Relaxed structures from a DFT study of an N vacancy near the interface of Si3N4 on the polar faces of GaN

They can include metastable forms and reference structures, such as a clean host or a free molecule. Learned potentials proposed many of the starting structures, and made any amorphous part.

A reaction's end (Ga75H22N145Si50, charge +2), relaxed in r2SCAN:
292
Lattice="11.4786 0 0 -0.4415 11.4701 0 -0.2932 -0.2245 23.9293" pbc="T T T"
H 7.251 10.297 0.027
N 10.162 1.227 0.449
N 0.034 6.627 0.546
N 9.185 4.402 0.69
N 1.688 0.43 0.843
N 6.995 1.963 0.801
N 3.843 2.711 0.843
N 0.764 3.563 0.842
N 6.133 4.978 0.769
N 2.168 8.855 0.84
N 10.541 9.633 0.792
N 4.306 11.088 0.784
N 3.058 5.774 0.868
N 8.307 7.353 0.934
N 5.266 8.076 0.903
N 7.421 10.4 1.016
Ga 8.738 2.497 1.26
Ga 9.235 10.968 1.327
Ga 0.406 1.675 1.367
Ga 5.695 3.169 1.416
Ga 10.952 4.871 1.427
Ga 4.751 6.26 1.421
Ga 1.787 7.028 1.373
Ga 10.136 7.839 1.357
Ga 0.843 10.182 1.395
Ga 6.534 0.271 1.454
Ga 3.373 0.898 1.461
Ga 2.586 4.084 1.472
Ga 7.847 5.559 1.468
Ga 3.918 9.335 1.5
Ga 7 8.611 1.568
N 0.356 1.741 3.346
N 8.798 2.505 3.279
N 10.968 4.832 3.348
N 10.106 7.846 3.321
N 9.221 10.937 3.307
N 6.534 0.195 3.408
N 3.473 0.947 3.412
N 5.655 3.26 3.376
N 2.569 4.002 3.415
N 7.876 5.549 3.389
N 4.814 6.316 3.394
N 1.691 7.09 3.36
N 3.908 9.363 3.421
N 0.815 10.123 3.371
N 7.003 8.612 3.473
Ga 1.681 0.449 3.992
Ga 10.092 1.236 3.996
Ga 7.013 1.996 3.961
Ga 3.901 2.734 4.029
Ga 0.802 3.509 4.002
Ga 9.212 4.268 3.989
Ga 6.102 5.029 4.023
Ga 3.022 5.807 3.987
Ga -0.052 6.602 4.022
Ga 8.352 7.334 4.022
Ga 2.12 8.861 4.028
Ga 10.531 9.646 3.981
Ga 7.457 10.427 4.011
Ga 5.229 8.083 4.061
Ga 4.344 11.157 4.057
N 7.007 1.989 5.937
N 9.216 4.277 5.948
N 10.527 9.646 5.949
N 1.684 0.456 5.972
N 10.092 1.222 5.967
N 3.9 2.744 5.984
N 0.805 3.513 5.965
N 6.115 5.034 5.971
N 3.016 5.809 5.959
N -0.069 6.584 5.977
N 8.343 7.345 5.971
N 5.226 8.098 6.001
N 2.124 8.876 5.986
N 7.455 10.415 5.971
N 4.341 11.161 6.005
Ga 6.558 0.211 6.592
Ga 3.443 0.967 6.617
Ga 0.379 1.732 6.623
Ga 8.762 2.493 6.583
Ga 5.672 3.244 6.587
Ga 2.575 4.024 6.595
Ga 10.98 4.793 6.598
Ga 7.883 5.555 6.566
Ga 4.781 6.3 6.593
Ga 1.706 7.086 6.602
Ga 10.102 7.879 6.604
Ga 7.003 8.625 6.576
Ga 3.891 9.373 6.607
Ga 0.804 10.153 6.627
Ga 9.218 10.911 6.613
N 8.759 2.498 8.546
N 5.664 3.238 8.547
N 7.879 5.57 8.518
N 4.783 6.291 8.548
N 6.997 8.627 8.535
N 6.544 0.199 8.562
N 3.44 0.969 8.582
N 0.389 1.73 8.607
N 2.575 4.02 8.563
N 10.993 4.801 8.569
N 1.704 7.091 8.562
N 10.104 7.907 8.572
N 3.887 9.361 8.556
N 0.805 10.15 8.621
N 9.22 10.907 8.59
Ga 9.204 4.298 9.119
Ga 6.12 5.019 9.142
Ga 8.336 7.358 9.119
Ga 5.226 8.084 9.122
Ga 10.087 1.231 9.191
Ga 6.991 1.982 9.18
Ga 3.895 2.752 9.205
Ga 0.836 3.513 9.234
Ga 3.011 5.799 9.187
Ga -0.068 6.613 9.159
Ga 2.132 8.866 9.219
Ga 7.44 10.407 9.172
Ga 4.316 11.147 9.161
Ga 1.705 0.448 9.284
Ga 10.537 9.669 9.298
N 10.067 1.247 11.139
N 9.2 4.341 11.059
N 6.132 4.988 11.106
N 3.003 5.801 11.143
N -0.087 6.657 11.12
N 8.339 7.377 11.065
N 5.235 8.049 11.069
N 7.427 10.406 11.149
N 4.273 11.101 11.108
N 6.993 1.967 11.159
N 3.892 2.76 11.173
N 0.829 3.527 11.247
N 2.144 8.839 11.191
N 1.72 0.432 11.292
N 10.538 9.719 11.422
Ga 10.966 4.854 11.629
Ga 6.473 0.164 11.7
Ga 8.771 2.562 11.69
Ga 7.859 5.601 11.67
Ga 4.793 6.257 11.696
Ga 6.974 8.612 11.656
Ga 3.935 9.294 11.733
Ga 3.501 0.973 11.842
Ga 5.665 3.221 11.768
Ga 1.69 7.057 11.782
Ga 10.059 7.889 11.835
Ga 0.347 1.714 11.862
Ga 2.604 4.052 11.917
Ga 9.112 11.019 11.863
Ga 0.937 10.112 12.018
H 0.189 1.518 13.399
N 6.077 -0.029 13.528
H 3.881 1.167 13.466
N 8.95 2.971 13.547
N 10.806 5.204 13.589
N 8.121 5.795 13.628
N 5.031 6.108 13.599
N 6.989 8.308 13.565
N 1.461 7.121 13.741
N 5.562 3.148 13.842
N 2.945 4.293 13.793
N 4.093 8.692 13.75
N 9.003 0.021 13.925
H -0.02 4.499 14.031
Si 8.415 7.434 13.955
N 1.571 9.792 13.972
H 6.533 3.366 14.091
Si 9.163 4.569 14.091
H 4.313 9.64 14.104
Si 5.513 7.609 14.189
Si 4.557 4.649 14.343
Si -0.064 6.708 14.307
H 0.442 2.639 14.438
Si 5.497 1.314 14.515
Si 2.443 8.359 14.496
H 9.316 11.026 14.464
Si 6.929 11.222 14.6
Si 8.8 1.737 14.71
N 0.538 3.403 15.118
N 7.207 1.401 15.236
Si 2.178 3.886 15.254
Si 0.905 10.577 15.264
N 1.487 0.787 15.507
H 9.097 9.055 15.486
N 8.649 8.148 15.741
N 10.668 10.577 15.701
N 3.355 2.712 15.829
N 9.217 4.329 15.751
N 4.624 0.426 15.895
N 10.079 1.816 15.902
N 5.776 7.627 15.906
N 6.588 10.208 15.909
N -0.367 6.789 16.004
N 4.706 4.815 16.073
Si 10.615 3.432 16.172
N 2.852 8.024 16.164
Si -0.133 0.771 16.283
Si 2.997 1.156 16.285
H 9.063 5.095 16.394
N 1.953 5.242 16.381
Si 7.026 8.662 16.444
Si 4.424 7.901 16.907
N 1.335 10.018 16.899
Si 5.263 10.881 16.925
H 6.415 2.046 17.049
Si 4.531 3.319 16.968
Si 9.906 7.597 16.956
Si 3.456 5.379 17.194
Si 0.523 5.695 17.186
Si -0.3 10.2 17.348
N 4.29 9.55 17.53
N 11.076 4.187 17.609
Si 2.552 9.146 17.618
N 5.685 2.337 17.704
H 6.808 6.027 17.818
N 2.581 1.345 17.925
N -0.135 0.311 18.007
N 9.378 6.436 18.048
N 10.357 8.915 17.969
N 4.086 6.678 18.092
N 7.135 8.763 18.137
N 6.86 0.117 18.169
N 3.488 3.986 18.178
H 2.08 0.594 18.375
N 0.597 6.731 18.576
H 8.718 2.119 18.704
Si 7.913 5.974 18.788
Si 2.675 2.72 18.939
Si 7.384 10.367 18.888
N 9.646 2.186 19.113
Si 10.06 3.86 19.063
Si 5.905 1.271 19.153
N 8.362 4.418 19.326
N 2.109 8.834 19.334
Si 10.373 0.676 19.44
Si 10.561 6.488 19.376
N 8.993 10.661 19.503
Si 6.511 8.118 19.722
Si 10.117 9.289 19.683
Si 4.289 6.259 19.827
N 4.977 -0.082 19.941
N 1.305 3.016 19.967
Si 1.607 7.255 19.951
N 3.836 2.281 20.1
N 10.93 4.959 20.066
N 5.434 4.888 20.155
N 7.503 6.847 20.232
N 2.568 5.847 20.255
N 9.893 7.748 20.305
N 4.902 7.914 20.257
N 6.648 9.744 20.308
N 6.413 2.464 20.361
Si 7.124 4.027 20.442
N 2.147 0.308 20.503
Si 1.133 4.637 20.623
N -0.02 9.876 20.62
Si 1.729 10.053 20.596
Si 3.783 0.727 20.797
Si 4.904 3.355 20.758
Si 4.784 9.729 20.806
N 10.997 0.923 21.14
Si 1.137 1.586 21.065
H -0.373 10.696 21.134
Si 8.696 7.351 21.478
H 0.173 8.221 21.524
N 0.703 7.35 21.552
N 3.145 9.865 21.676
Si 7.264 10.087 21.92
N 8.369 0.275 22.142
N 7.368 4.296 22.173
N 0.774 4.819 22.322
N 8.211 8.735 22.305
N 4.52 3.628 22.41
N 9.551 6.013 22.359
N 5.535 10.139 22.397
H 7.567 0.814 22.494
N 4.085 0.931 22.47
Si 9.804 1.249 22.518
N 1.682 2.293 22.54
N 10.125 3.024 22.52
H 5.498 6.111 22.56
Si -0.16 6.227 22.662
Si 8.972 4.383 22.846
Si 5.788 4.716 22.952
Si 4.059 10.821 22.968
Si 3.435 2.397 23.055
Si 0.384 3.342 23.052
H 1.934 8.631 23.748
H 10.182 9.396 23.7
H 5.011 7.904 23.812
H 7.957 7.278 23.853

A reaction's end (Ga75H22N145Si50, charge +2), relaxed in r2SCAN:
292
Lattice="11.4786 0 0 -0.4415 11.4701 0 -0.2932 -0.2245 23.9293" pbc="T T T"
H 7.253 10.295 0.029
N 10.16 1.229 0.448
N 0.032 6.629 0.549
N 9.184 4.404 0.692
N 1.687 0.431 0.847
N 6.994 1.965 0.803
N 3.84 2.713 0.845
N 0.762 3.566 0.843
N 6.132 4.98 0.77
N 2.168 8.856 0.838
N 10.54 9.634 0.791
N 4.304 11.09 0.786
N 3.058 5.776 0.872
N 8.306 7.355 0.936
N 5.267 8.078 0.902
N 7.42 10.401 1.018
Ga 8.738 2.498 1.254
Ga 9.234 10.971 1.322
Ga 6.532 0.272 1.449
Ga 0.404 1.677 1.361
Ga 5.693 3.17 1.412
Ga 10.951 4.874 1.425
Ga 4.753 6.262 1.417
Ga 1.785 7.029 1.368
Ga 10.136 7.84 1.354
Ga 0.843 10.182 1.39
Ga 3.374 0.9 1.459
Ga 2.584 4.085 1.468
Ga 7.846 5.56 1.465
Ga 3.919 9.337 1.496
Ga 7 8.613 1.566
N 0.357 1.741 3.342
N 8.799 2.504 3.276
N 10.969 4.833 3.348
N 10.108 7.846 3.322
N 9.223 10.936 3.306
N 6.536 0.196 3.406
N 3.476 0.947 3.411
N 5.657 3.26 3.375
N 2.572 4.001 3.413
N 7.878 5.55 3.39
N 4.818 6.316 3.392
N 1.694 7.089 3.36
N 3.912 9.364 3.419
N 0.816 10.123 3.369
N 7.006 8.611 3.474
Ga 1.684 0.451 3.983
Ga 10.094 1.237 3.989
Ga 7.015 1.995 3.955
Ga 3.904 2.733 4.025
Ga 0.806 3.508 3.995
Ga 9.213 4.266 3.982
Ga 6.104 5.029 4.019
Ga 3.027 5.806 3.978
Ga -0.049 6.602 4.018
Ga 8.354 7.334 4.02
Ga 2.124 8.862 4.019
Ga 10.533 9.646 3.976
Ga 7.458 10.428 4.005
Ga 5.231 8.083 4.057
Ga 4.347 11.157 4.054
N 7.012 1.987 5.936
N 9.219 4.274 5.944
N 1.691 0.457 5.965
N 10.097 1.223 5.963
N 3.907 2.742 5.982
N 0.813 3.508 5.959
N 6.12 5.032 5.97
N 3.026 5.804 5.952
N -0.063 6.583 5.978
N 8.348 7.345 5.975
N 5.23 8.096 6
N 2.133 8.876 5.977
N 10.531 9.646 5.951
N 7.457 10.414 5.967
N 4.346 11.16 6.005
Ga 6.562 0.211 6.592
Ga 3.449 0.966 6.613
Ga 0.384 1.729 6.616
Ga 8.766 2.49 6.58
Ga 5.677 3.241 6.585
Ga 2.582 4.021 6.589
Ga 10.986 4.783 6.582
Ga 7.887 5.55 6.559
Ga 4.788 6.298 6.59
Ga 1.721 7.085 6.584
Ga 10.108 7.877 6.597
Ga 7.004 8.628 6.57
Ga 3.898 9.373 6.605
Ga 0.815 10.154 6.61
Ga 9.216 10.914 6.601
N 8.765 2.495 8.545
N 5.673 3.236 8.548
N 7.886 5.564 8.516
N 4.795 6.287 8.548
N 1.728 7.088 8.541
N 6.998 8.63 8.533
N 6.553 0.196 8.565
N 3.449 0.968 8.579
N 0.394 1.722 8.602
N 2.585 4.016 8.557
N 11.003 4.785 8.551
N 10.116 7.901 8.586
N 3.894 9.36 8.555
N 0.822 10.152 8.604
N 9.215 10.912 8.581
Ga 9.216 4.292 9.112
Ga 6.126 5.013 9.143
Ga -0.03 6.584 9.109
Ga 8.324 7.355 9.09
Ga 5.228 8.081 9.125
Ga 10.093 1.232 9.193
Ga 6.998 1.979 9.183
Ga 3.904 2.749 9.207
Ga 0.849 3.502 9.227
Ga 3.025 5.792 9.185
Ga 2.139 8.861 9.213
Ga 10.552 9.699 9.242
Ga 7.442 10.404 9.184
Ga 4.323 11.147 9.164
Ga 1.717 0.448 9.282
N 10.072 1.238 11.141
N 9.218 4.34 11.053
N 6.152 4.988 11.114
N 3.018 5.792 11.139
N -0.035 6.624 11.074
N 8.35 7.383 11.062
N 5.242 8.045 11.074
N 4.28 11.1 11.108
N 7.003 1.963 11.162
N 3.905 2.757 11.171
N 0.843 3.516 11.236
N 2.145 8.834 11.182
N 7.431 10.393 11.167
N 1.725 0.424 11.282
N 10.55 9.732 11.405
Ga 10.118 7.896 11.505
Ga 10.987 4.839 11.627
Ga 7.884 5.602 11.649
Ga 6.475 0.162 11.715
Ga 8.78 2.558 11.692
Ga 4.802 6.249 11.7
Ga 6.978 8.6 11.678
Ga 3.933 9.296 11.724
Ga 5.673 3.214 11.775
Ga 1.721 7.052 11.803
Ga 3.502 0.971 11.856
Ga 0.358 1.705 11.861
Ga 2.614 4.043 11.92
Ga 9.109 11.02 11.891
Ga 0.952 10.111 12.029
H 0.203 1.518 13.396
N 6.087 -0.021 13.544
H 3.829 1.144 13.456
N 8.961 2.969 13.547
N 10.84 5.201 13.575
N 8.201 5.81 13.586
N 5.005 6.102 13.608
N 6.888 8.274 13.58
N 1.494 7.096 13.743
H 10.332 7.689 13.682
N 4.032 8.716 13.744
N 2.939 4.271 13.796
N 9.014 0.006 13.938
N 5.567 3.144 13.852
H 0.015 4.501 14.007
N 1.525 9.789 13.969
H 6.536 3.367 14.101
Si 9.221 4.561 14.087
H 4.266 9.656 14.107
Si 5.389 7.626 14.208
Si -0.05 6.727 14.312
Si 8.06 7.303 14.272
Si 4.541 4.636 14.357
Si 5.535 1.319 14.549
H 0.445 2.638 14.456
Si 2.398 8.36 14.505
H 9.312 10.993 14.5
Si 6.942 11.21 14.622
Si 8.818 1.73 14.715
N 0.539 3.401 15.133
N 7.228 1.4 15.25
Si 2.174 3.887 15.268
Si 0.881 10.596 15.263
N 1.501 0.802 15.505
N 9.222 4.345 15.747
N 10.656 10.626 15.679
N 3.364 2.723 15.84
N 8.496 7.9 15.8
N 4.634 0.439 15.9
N 10.083 1.833 15.909
N 5.7 7.658 15.905
N 6.585 10.195 15.92
N -0.375 6.78 16.006
N 4.705 4.822 16.082
Si 10.617 3.444 16.186
N 2.812 8.039 16.175
Si -0.124 0.791 16.289
Si 3.003 1.165 16.288
H 9.079 5.12 16.383
N 1.948 5.248 16.387
Si 7.024 8.635 16.454
Si 9.826 7.58 16.904
Si 4.378 7.919 16.927
N 1.286 10.017 16.895
Si 5.259 10.874 16.933
Si 4.532 3.328 16.983
H 6.421 2.057 17.068
Si 3.446 5.383 17.204
Si 0.512 5.721 17.184
Si -0.364 10.193 17.31
N 4.251 9.571 17.537
N 11.077 4.195 17.619
Si 2.51 9.166 17.62
N 5.685 2.346 17.717
H 6.813 6.031 17.823
N 2.575 1.347 17.928
N 10.292 8.907 17.93
N -0.153 0.308 18.003
N 9.391 6.422 18.062
N 4.067 6.684 18.103
N 7.102 8.763 18.148
N 6.847 0.117 18.174
N 3.483 3.99 18.189
H 2.044 0.603 18.356
N 0.6 6.744 18.584
H 8.716 2.131 18.709
Si 7.921 5.976 18.791
Si 2.669 2.721 18.945
Si 7.37 10.364 18.89
N 9.644 2.194 19.119
Si 10.059 3.869 19.07
Si 5.898 1.271 19.163
N 8.357 4.417 19.335
N 2.103 8.841 19.339
Si 10.362 0.676 19.434
Si 10.562 6.498 19.372
N 8.979 10.663 19.5
Si 6.502 8.116 19.729
Si 10.102 9.286 19.652
Si 4.279 6.262 19.837
N 4.972 -0.081 19.951
N 1.301 3.019 19.973
Si 1.602 7.261 19.955
N 3.832 2.281 20.104
N 10.931 4.969 20.074
N 5.427 4.89 20.163
N 7.5 6.849 20.237
N 2.562 5.851 20.269
N 9.89 7.755 20.306
N 4.893 7.914 20.269
N 6.639 9.745 20.316
N 6.407 2.465 20.371
Si 7.118 4.03 20.446
N 2.139 0.313 20.509
Si 1.128 4.644 20.626
N -0.033 9.881 20.59
Si 1.715 10.058 20.593
Si 3.774 0.727 20.802
Si 4.899 3.356 20.762
Si 4.776 9.729 20.811
N 10.988 0.925 21.14
Si 1.128 1.589 21.067
H -0.394 10.695 21.108
Si 8.693 7.358 21.476
H 0.158 8.226 21.522
N 0.698 7.361 21.559
N 3.134 9.869 21.68
Si 7.257 10.087 21.923
N 8.362 0.277 22.146
N 7.363 4.3 22.178
N 0.772 4.824 22.328
N 8.204 8.737 22.314
N 4.514 3.631 22.415
N 9.548 6.019 22.363
N 5.527 10.138 22.405
H 7.559 0.819 22.491
N 4.077 0.933 22.475
Si 9.8 1.252 22.511
N 1.675 2.295 22.544
N 10.12 3.027 22.522
H 5.49 6.115 22.565
Si -0.164 6.233 22.66
Si 8.969 4.389 22.845
Si 5.784 4.719 22.951
Si 4.051 10.822 22.968
Si 3.428 2.399 23.055
Si 0.379 3.346 23.052
H 1.934 8.631 23.746
H 10.178 9.395 23.699
H 5.014 7.908 23.811
H 7.958 7.281 23.854

A reaction's end (Ga75H22N145Si50, charge +2), relaxed in r2SCAN:
292
Lattice="11.4786 0 0 -0.4415 11.4701 0 -0.2932 -0.2245 23.9293" pbc="T T T"
H 7.257 10.294 0.029
N 10.161 1.23 0.45
N 0.034 6.629 0.546
N 9.184 4.403 0.691
N 1.688 0.431 0.849
N 6.996 1.964 0.805
N 3.842 2.712 0.846
N 0.763 3.566 0.843
N 6.132 4.979 0.77
N 2.17 8.856 0.842
N 10.542 9.634 0.793
N 4.306 11.09 0.787
N 3.059 5.775 0.874
N 8.307 7.354 0.936
N 5.268 8.077 0.906
N 7.422 10.4 1.019
Ga 8.74 2.498 1.258
Ga 9.236 10.97 1.325
Ga 0.405 1.677 1.365
Ga 5.695 3.17 1.415
Ga 10.951 4.874 1.425
Ga 4.754 6.261 1.422
Ga 1.786 7.029 1.371
Ga 10.137 7.839 1.355
Ga 0.844 10.182 1.394
Ga 6.534 0.271 1.453
Ga 3.375 0.9 1.462
Ga 2.585 4.084 1.471
Ga 7.847 5.559 1.467
Ga 3.92 9.336 1.501
Ga 7.002 8.612 1.569
N 0.359 1.739 3.346
N 8.801 2.504 3.28
N 10.97 4.832 3.349
N 10.11 7.845 3.322
N 9.224 10.935 3.309
N 6.539 0.194 3.41
N 3.477 0.946 3.414
N 5.659 3.259 3.378
N 2.573 4.001 3.417
N 7.879 5.548 3.39
N 4.819 6.315 3.397
N 1.695 7.089 3.362
N 3.913 9.362 3.424
N 0.818 10.121 3.373
N 7.008 8.611 3.476
Ga 1.685 0.449 3.989
Ga 10.095 1.234 3.995
Ga 7.017 1.994 3.96
Ga 3.905 2.732 4.028
Ga 0.805 3.507 3.999
Ga 9.214 4.266 3.988
Ga 6.108 5.028 4.025
Ga 3.027 5.806 3.984
Ga -0.048 6.601 4.021
Ga 8.356 7.332 4.022
Ga 2.125 8.86 4.027
Ga 10.534 9.645 3.979
Ga 7.461 10.425 4.013
Ga 5.235 8.082 4.062
Ga 4.349 11.156 4.057
N 7.013 1.985 5.939
N 10.532 9.643 5.95
N 1.691 0.453 5.972
N 10.097 1.218 5.969
N 3.908 2.74 5.985
N 0.812 3.508 5.964
N 9.22 4.274 5.951
N 6.125 5.031 5.976
N 3.026 5.804 5.96
N -0.061 6.581 5.979
N 8.35 7.342 5.974
N 5.236 8.095 6.005
N 2.132 8.873 5.987
N 7.461 10.41 5.975
N 4.348 11.159 6.008
Ga 6.566 0.207 6.594
Ga 3.45 0.963 6.616
Ga 0.383 1.728 6.62
Ga 8.768 2.489 6.584
Ga 5.679 3.24 6.589
Ga 2.582 4.019 6.59
Ga 10.986 4.787 6.592
Ga 7.891 5.554 6.572
Ga 4.791 6.297 6.592
Ga 1.716 7.082 6.595
Ga 10.108 7.876 6.602
Ga 7.014 8.621 6.584
Ga 3.901 9.371 6.606
Ga 0.809 10.15 6.621
Ga 9.223 10.907 6.615
N 8.767 2.492 8.549
N 7.892 5.572 8.53
N 7.013 8.62 8.547
N 6.556 0.193 8.567
N 3.448 0.964 8.583
N 0.394 1.723 8.605
N 5.674 3.235 8.553
N 2.584 4.011 8.56
N 11.002 4.791 8.563
N 4.798 6.286 8.55
N 1.721 7.085 8.559
N 10.118 7.901 8.571
N 3.901 9.357 8.557
N 0.81 10.145 8.617
N 9.225 10.899 8.594
Ga 9.214 4.291 9.119
Ga 6.134 5.014 9.147
Ga -0.054 6.6 9.138
Ga 8.357 7.358 9.14
Ga 5.24 8.08 9.126
Ga 10.094 1.222 9.195
Ga 7 1.977 9.183
Ga 3.904 2.745 9.207
Ga 0.844 3.504 9.228
Ga 3.029 5.788 9.173
Ga 2.142 8.867 9.2
Ga 7.448 10.4 9.187
Ga 4.326 11.145 9.161
Ga 1.711 0.443 9.279
Ga 10.543 9.663 9.298
N 10.071 1.233 11.143
N 9.214 4.334 11.059
N 6.153 4.987 11.117
N 3.027 5.785 11.137
N -0.052 6.631 11.097
N 8.389 7.383 11.1
N 5.253 8.045 11.076
N 4.282 11.1 11.106
N 7 1.962 11.163
N 3.902 2.753 11.178
N 0.841 3.513 11.242
N 2.153 8.844 11.182
N 7.432 10.395 11.167
N 1.721 0.419 11.282
N 10.541 9.707 11.422
Ga 10.98 4.836 11.632
Ga 6.478 0.16 11.712
Ga 8.779 2.554 11.691
Ga 7.886 5.607 11.669
Ga 4.814 6.254 11.695
Ga 1.718 7.059 11.701
Ga 7 8.595 11.679
Ga 3.948 9.297 11.72
Ga 5.674 3.215 11.771
Ga 3.498 0.961 11.855
Ga 0.353 1.701 11.861
Ga 2.612 4.033 11.907
Ga 10.125 7.867 11.851
Ga 9.116 11.009 11.888
Ga 0.925 10.106 12.002
H 0.203 1.518 13.399
N 6.082 -0.017 13.542
H 3.791 1.125 13.451
N 8.954 2.956 13.546
N 10.811 5.205 13.58
N 8.145 5.788 13.614
N 4.994 6.119 13.608
N 6.941 8.283 13.581
N 4.064 8.722 13.748
N 2.897 4.364 13.812
N 1.537 7.011 13.754
N 9.012 -0.001 13.94
N 5.543 3.149 13.857
H 2.013 6.097 13.943
H -0.006 4.54 14.046
N 1.463 9.691 13.974
H 6.512 3.387 14.102
Si 9.184 4.551 14.088
H 4.304 9.667 14.1
Si -0.248 6.835 14.225
Si 8.231 7.364 14.192
Si 5.452 7.627 14.207
H 0.43 2.646 14.437
Si 4.541 4.658 14.363
Si 2.448 8.374 14.522
H 9.304 10.98 14.501
Si 5.55 1.319 14.556
Si 6.94 11.199 14.616
Si 8.819 1.719 14.713
N 0.531 3.395 15.131
N 7.228 1.394 15.252
Si 2.159 3.877 15.283
Si 0.867 10.557 15.266
N 1.511 0.767 15.483
N 9.208 4.33 15.748
N 10.651 10.614 15.687
N 3.353 2.719 15.82
N 8.507 7.923 15.795
N 4.634 0.439 15.894
N 10.086 1.823 15.906
N 5.711 7.652 15.909
N 6.578 10.19 15.916
N -0.4 6.821 15.965
N 4.692 4.826 16.084
Si 10.607 3.439 16.183
N 2.825 8.027 16.173
Si -0.118 0.782 16.279
Si 3.003 1.156 16.272
H 9.058 5.111 16.376
N 1.94 5.262 16.371
Si 7.037 8.627 16.44
Si 9.813 7.604 16.901
Si 4.394 7.919 16.927
N 1.285 9.998 16.897
Si 5.263 10.872 16.929
Si 4.52 3.329 16.976
H 6.415 2.065 17.065
Si 3.434 5.388 17.206
Si 0.492 5.744 17.151
Si -0.363 10.194 17.321
N 4.25 9.57 17.532
N 11.075 4.211 17.603
Si 2.515 9.161 17.629
N 5.673 2.349 17.709
H 6.812 6.034 17.818
N 2.57 1.348 17.912
N 10.29 8.915 17.944
N -0.143 0.313 18
N 9.391 6.431 18.053
N 4.061 6.687 18.102
N 7.104 8.768 18.142
N 6.844 0.121 18.169
N 3.465 3.987 18.176
H 2.049 0.6 18.345
N 0.597 6.755 18.561
H 8.711 2.141 18.733
Si 7.922 5.981 18.784
Si 2.662 2.716 18.94
Si 7.37 10.368 18.885
N 9.653 2.203 19.108
Si 10.061 3.88 19.059
Si 5.891 1.274 19.158
N 8.358 4.422 19.329
N 2.104 8.841 19.342
Si 10.365 0.683 19.43
Si 10.562 6.508 19.36
N 8.978 10.674 19.499
Si 6.505 8.12 19.722
Si 10.098 9.292 19.66
Si 4.278 6.266 19.836
N 4.97 -0.08 19.947
Si 1.598 7.26 19.945
N 1.297 3.017 19.97
N 3.833 2.28 20.094
N 10.935 4.978 20.061
N 5.422 4.891 20.155
N 7.499 6.85 20.232
N 2.558 5.851 20.258
N 9.889 7.758 20.305
N 4.895 7.917 20.264
N 6.64 9.748 20.312
N 6.407 2.469 20.361
Si 7.117 4.035 20.441
N 2.139 0.314 20.504
Si 1.126 4.644 20.62
N -0.034 9.883 20.597
Si 1.715 10.059 20.597
Si 3.774 0.727 20.8
Si 4.897 3.358 20.757
Si 4.777 9.73 20.809
N 10.988 0.926 21.139
Si 1.128 1.589 21.066
H -0.391 10.7 21.113
N 0.697 7.358 21.55
Si 8.693 7.357 21.473
H 0.158 8.224 21.516
N 3.135 9.871 21.68
Si 7.258 10.088 21.921
N 8.362 0.278 22.149
N 7.362 4.3 22.174
N 0.771 4.823 22.322
N 8.204 8.737 22.31
N 4.514 3.63 22.41
N 9.547 6.017 22.36
N 5.528 10.139 22.402
H 7.562 0.815 22.507
N 4.078 0.934 22.473
Si 9.8 1.252 22.514
N 1.676 2.295 22.543
N 10.12 3.027 22.521
H 5.49 6.113 22.563
Si -0.164 6.231 22.656
Si 8.968 4.388 22.844
Si 5.784 4.717 22.951
Si 4.052 10.823 22.969
Si 3.429 2.399 23.056
Si 0.38 3.346 23.051
H 1.936 8.632 23.749
H 10.182 9.396 23.701
H 5.014 7.907 23.815
H 7.958 7.28 23.854
